Relaxed structures from a DFT study of Ti(CH3CH(CH3)O)4 adsorbed on Al-terminated Al3Ti(110) precovered with 5.9 CH3 per nm²

They can include metastable forms and reference structures, such as a clean host or a free molecule. Learned potentials proposed many of the starting structures, and made any amorphous part.

A slab (Al88C23H61O4Ti25), relaxed in rev-vdW-DF2 with the first 64 atoms held:
201
Lattice="13.8447 0 0 -3.1364 13.4847 0 0 0 30" pbc="T T F"
Al 2.4 0.843 6
Al 9.322 0.843 6
Al 0.277 2.528 6
Al 7.2 2.528 6
Al 5.077 4.214 6
Al 11.999 4.214 6
Al 2.954 5.9 6
Al 9.877 5.9 6
Al 0.832 7.585 6
Al 7.754 7.585 6
Al -1.291 9.271 6
Al 5.631 9.271 6
Al 3.509 10.956 6
Al 10.431 10.956 6
Al 1.386 12.642 6
Al 8.309 12.642 6
Al 0 0 7.355
Ti 6.922 0 7.355
Al 4.8 1.686 7.355
Ti 11.722 1.686 7.355
Ti 2.677 3.371 7.355
Al 9.599 3.371 7.355
Al 0.554 5.057 7.355
Ti 7.477 5.057 7.355
Ti -1.568 6.742 7.355
Al 5.354 6.742 7.355
Ti 3.232 8.428 7.355
Al 10.154 8.428 7.355
Al 1.109 10.114 7.355
Ti 8.031 10.114 7.355
Ti -1.014 11.799 7.355
Al 5.909 11.799 7.355
Al 2.4 0.843 8.71
Al 9.322 0.843 8.71
Al 0.277 2.528 8.71
Al 7.2 2.528 8.71
Al 5.077 4.214 8.71
Al 11.999 4.214 8.71
Al 2.954 5.9 8.71
Al 9.877 5.9 8.71
Al 0.832 7.585 8.71
Al 7.754 7.585 8.71
Al -1.291 9.271 8.71
Al 5.631 9.271 8.71
Al 3.509 10.956 8.71
Al 10.431 10.956 8.71
Al 1.386 12.642 8.71
Al 8.309 12.642 8.71
Ti 0 0 10.066
Al 6.922 0 10.066
Ti 4.8 1.686 10.066
Al 11.722 1.686 10.066
Al 2.677 3.371 10.066
Ti 9.599 3.371 10.066
Ti 0.554 5.057 10.066
Al 7.477 5.057 10.066
Al -1.568 6.742 10.066
Ti 5.354 6.742 10.066
Al 3.232 8.428 10.066
Ti 10.154 8.428 10.066
Ti 1.109 10.114 10.066
Al 8.031 10.114 10.066
Al -1.014 11.799 10.066
Ti 5.909 11.799 10.066
Al 11.997 4.219 11.3
Al 2.955 5.904 11.302
Al 7.752 7.564 11.326
Al 10.436 10.959 11.293
Al 1.381 12.651 11.297
Al 9.353 0.852 11.402
Al 7.195 2.53 11.429
Al 5.626 9.244 11.447
Al 2.407 0.861 11.473
Al 0.264 2.551 11.471
Al 5.069 4.237 11.451
Al 9.882 5.889 11.491
Al 0.836 7.568 11.453
Al -1.291 9.269 11.467
Al 3.488 10.95 11.47
Al 8.308 12.637 11.511
Ti 6.932 0.008 12.739
Ti 2.678 3.412 12.727
Ti 7.459 5.061 12.728
Ti -1.552 6.726 12.714
Ti 3.233 8.406 12.73
Ti 8.062 10.026 12.716
Ti -1.005 11.813 12.734
Ti 11.687 1.697 12.822
Al 9.55 3.397 12.875
Al 0.565 5.075 12.905
Al 5.365 6.748 12.888
Al 4.832 1.765 12.968
Al 10.194 8.368 12.968
Al 1.062 10.027 13.015
Al 5.896 11.716 12.983
Al 0.032 0.077 13.069
Al 10.484 10.938 13.849
Al 11.991 4.283 13.853
Al 2.957 5.909 13.88
Al 7.788 7.536 13.923
Al 1.388 12.638 13.857
Al 9.283 0.77 14.046
Al 2.471 0.898 14.297
Al 7.19 2.536 14.255
Al 0.281 2.606 14.271
Al 5.055 4.284 14.293
Al 0.862 7.546 14.308
Al -1.346 9.194 14.305
Al 5.678 9.217 14.279
Al 3.482 10.956 14.276
Al 8.294 12.38 14.274
Al 9.849 5.841 14.368
H 11.525 1.822 15.218
C 10.453 1.624 15.474
H 10.014 2.584 15.783
C 0.152 3.011 16.244
C 5.59 8.704 16.222
C 2.733 0.742 16.29
H 10.49 0.946 16.338
C 7.199 2.314 16.26
C 4.911 4.699 16.263
C 0.967 7.226 16.297
C -1.567 9.506 16.286
C 3.314 11.162 16.273
C 8.323 12.171 16.263
H 4.362 5.64 16.436
C 9.931 5.704 16.37
H 6.065 7.719 16.368
H 3.744 0.377 16.537
H -0.726 3.623 16.509
H 11.299 9.955 16.529
H 8.677 11.158 16.515
H 2.834 12.115 16.544
H 7.747 1.411 16.562
H 6.162 2.213 16.619
H 1.052 3.556 16.57
H 1.821 6.589 16.58
H 4.549 8.63 16.571
H -0.787 10.202 16.637
H 2.008 0.017 16.696
H 5.904 4.804 16.727
H 10.488 4.811 16.696
H 0.047 6.738 16.656
H 2.71 10.339 16.689
H 7.321 12.275 16.71
H 8.999 12.902 16.736
H 2.587 1.707 16.798
H 0.087 2.073 16.817
H 7.654 3.184 16.76
H 4.365 3.892 16.779
H 8.926 5.664 16.818
H 10.457 6.587 16.769
H 1.079 8.187 16.825
H -1.477 8.565 16.849
H 6.128 9.434 16.848
H 4.305 11.134 16.754
H 8.543 8.088 17.51
H 5.399 13.244 17.676
H 10.478 11.851 18.51
H 12.864 0.748 18.577
C 8.443 8.345 18.585
O 7.925 9.667 18.63
H 10.488 0.856 18.805
H 6.475 7.446 18.777
H 10.505 9.013 18.754
C 5.505 13.194 18.782
H 0.766 0.633 18.926
H 9.006 1.841 18.967
H 6.697 0.621 19.087
H 7.83 6.336 19.131
O 6.145 11.964 19.075
H 3.54 12.32 19.069
C 9.484 0.89 19.25
H 10.257 7.292 19.156
C 7.47 7.37 19.239
C 9.822 8.299 19.236
C 13.607 0.377 19.298
C 4.109 13.202 19.395
C 10.336 12.355 19.489
Ti 7.546 11.037 19.763
O 9.028 12.061 19.954
H -1.461 12.004 20.113
H 9.595 0.866 20.345
H 13.444 0.894 20.255
H 7.378 7.596 20.313
H 9.739 8.556 20.304
C -2.482 11.811 20.476
H 4.176 13.193 20.493
H 11.239 10.727 20.607
H 4.458 10.373 20.795
H 5.069 8.699 20.863
O 7.107 10.366 21.387
C 4.814 9.579 21.47
H -2.606 12.297 21.456
H 3.994 9.305 22.151
C 6.027 10.063 22.259
H 5.358 12.11 22.476
H 6.377 9.246 22.919
C 5.712 11.286 23.114
H 6.609 11.622 23.651
H 4.928 11.055 23.85

A slab (Al88C23H61O4Ti25), relaxed in rev-vdW-DF2 with the first 64 atoms held:
201
Lattice="13.8447 0 0 -3.1364 13.4847 0 0 0 30" pbc="T T F"
Al 2.4 0.843 6
Al 9.322 0.843 6
Al 0.277 2.528 6
Al 7.2 2.528 6
Al 5.077 4.214 6
Al 11.999 4.214 6
Al 2.954 5.9 6
Al 9.877 5.9 6
Al 0.832 7.585 6
Al 7.754 7.585 6
Al -1.291 9.271 6
Al 5.631 9.271 6
Al 3.509 10.956 6
Al 10.431 10.956 6
Al 1.386 12.642 6
Al 8.309 12.642 6
Al 0 0 7.355
Ti 6.922 0 7.355
Al 4.8 1.686 7.355
Ti 11.722 1.686 7.355
Ti 2.677 3.371 7.355
Al 9.599 3.371 7.355
Al 0.554 5.057 7.355
Ti 7.477 5.057 7.355
Ti -1.568 6.742 7.355
Al 5.354 6.742 7.355
Ti 3.232 8.428 7.355
Al 10.154 8.428 7.355
Al 1.109 10.114 7.355
Ti 8.031 10.114 7.355
Ti -1.014 11.799 7.355
Al 5.909 11.799 7.355
Al 2.4 0.843 8.71
Al 9.322 0.843 8.71
Al 0.277 2.528 8.71
Al 7.2 2.528 8.71
Al 5.077 4.214 8.71
Al 11.999 4.214 8.71
Al 2.954 5.9 8.71
Al 9.877 5.9 8.71
Al 0.832 7.585 8.71
Al 7.754 7.585 8.71
Al -1.291 9.271 8.71
Al 5.631 9.271 8.71
Al 3.509 10.956 8.71
Al 10.431 10.956 8.71
Al 1.386 12.642 8.71
Al 8.309 12.642 8.71
Ti 0 0 10.066
Al 6.922 0 10.066
Ti 4.8 1.686 10.066
Al 11.722 1.686 10.066
Al 2.677 3.371 10.066
Ti 9.599 3.371 10.066
Ti 0.554 5.057 10.066
Al 7.477 5.057 10.066
Al -1.568 6.742 10.066
Ti 5.354 6.742 10.066
Al 3.232 8.428 10.066
Ti 10.154 8.428 10.066
Ti 1.109 10.114 10.066
Al 8.031 10.114 10.066
Al -1.014 11.799 10.066
Ti 5.909 11.799 10.066
Al 9.315 0.859 11.343
Al 7.761 7.614 11.348
Al 10.447 10.94 11.317
Al 0.294 2.549 11.377
Al 7.215 2.512 11.365
Al 12.007 4.234 11.405
Al 2.932 5.866 11.42
Al 9.887 5.907 11.409
Al 3.546 10.945 11.422
Al 1.383 12.643 11.431
Al 8.343 12.653 11.449
Al 2.364 0.83 11.463
Al 5.073 4.154 11.482
Al 0.826 7.584 11.451
Al -1.284 9.243 11.453
Al 5.656 9.263 11.587
Ti 3.244 8.386 12.661
Ti -1.043 11.696 12.727
Ti 3.775 13.442 12.707
Ti 11.72 1.734 12.751
Ti 7.509 5.083 12.759
Al 10.126 8.39 12.847
Ti 8.095 10.123 12.752
Ti 2.628 3.332 12.857
Al 0.56 5.109 12.863
Al 5.302 6.597 12.882
Ti -1.567 6.741 12.864
Al 1.171 10.143 12.875
Al 5.999 11.907 12.856
Al 10.701 13.478 12.86
Al 9.658 3.48 12.954
Al 4.761 1.616 13.051
Al 9.342 0.94 13.949
Al 7.608 7.597 13.903
Al 10.434 10.995 13.886
Al 0.193 2.451 13.977
Al 7.246 2.556 13.959
Al 3.704 10.768 14.136
Al 2.377 0.589 14.179
Al 12.015 4.229 14.178
Al 2.919 5.915 14.184
Al 9.811 5.995 14.223
Al 0.835 7.717 14.202
Al 1.443 12.521 14.237
Al 5.126 4.136 14.318
Al 8.307 12.719 14.299
Al -1.541 9.138 14.351
H 8.006 10.164 14.822
Al 4.41 8.214 14.948
H 2.588 3.509 14.971
C 7.4 9.232 15.047
C 1.565 3.147 15.28
H 6.392 9.594 15.262
C 7.962 1.402 15.668
H 1.071 4.027 15.707
H 7.019 0.864 15.848
H 0.721 9.708 15.908
C 1.617 0.147 16.007
O 12.213 4.512 15.992
Ti 12.086 6.588 15.989
C 1.118 8.685 15.966
H 7.839 8.92 16.01
H 5.553 11.128 16.013
C 4.457 11.21 15.982
H 0.559 0.44 16.078
H 8.744 0.727 16.074
H 10.552 2.324 16.145
H 1.77 2.436 16.088
H 7.365 6.089 16.09
O 10.112 6.297 16.099
O -1.941 8.636 16.11
H -1.476 12.536 16.084
C 2.522 5.912 16.186
H 2.196 8.788 16.157
H 4.211 12.257 16.198
H 8.007 2.288 16.323
C 5.142 3.826 16.326
H 1.428 5.895 16.309
C 1.552 12.517 16.261
C 8.199 12.689 16.324
H 12.885 1.884 16.539
H 4.271 3.217 16.621
H 9.555 9.706 16.631
H 10.622 11.134 16.584
H 1.986 11.584 16.643
H 2.183 13.351 16.612
H 6.041 3.281 16.653
H 9.756 3.829 16.662
H 2.928 5.014 16.666
H 2.879 6.784 16.74
H 7.913 11.693 16.698
H 0.566 12.643 16.718
H 7.466 13.41 16.72
H 0.656 8.186 16.82
H 4.042 10.604 16.802
H 9.174 12.952 16.764
H 2.162 0.579 16.864
H 5.105 4.767 16.895
C 4.938 8.013 16.861
C 10.497 3.074 16.95
C 7.87 5.87 17.041
C 11.871 3.69 17.144
H 8.016 4.781 17.097
H 5.146 6.959 17.096
H 9.013 7.694 17.146
H 5.815 8.615 17.137
H -0.764 10.884 17.146
C 9.189 6.605 17.197
C 10.362 10.23 17.157
C 11.575 9.339 17.348
C 12.895 2.593 17.38
H 0.063 2.985 17.508
H 4.105 8.336 17.507
O -0.857 6.556 17.59
H 10.164 2.572 17.872
H 7.201 6.164 17.862
C -1.1 10.147 17.888
H 11.866 4.38 18.002
H 11.323 8.548 18.07
H 9.98 10.565 18.134
H 1.085 4.786 18.178
H -0.243 9.523 18.162
H 12.623 2.032 18.289
C 9.806 6.272 18.547
H 0.845 7.27 18.475
H 10.823 6.666 18.643
H 9.837 5.184 18.707
C 0.005 6.595 18.726
H -1.431 10.702 18.781
C 0.587 5.223 19.051
H 9.185 6.714 19.341
H -0.197 4.537 19.405
H -1.163 8.141 19.75
H 1.337 5.326 19.85
C -0.723 7.156 19.948
H 12.328 6.47 20.278
H -0.007 7.266 20.776
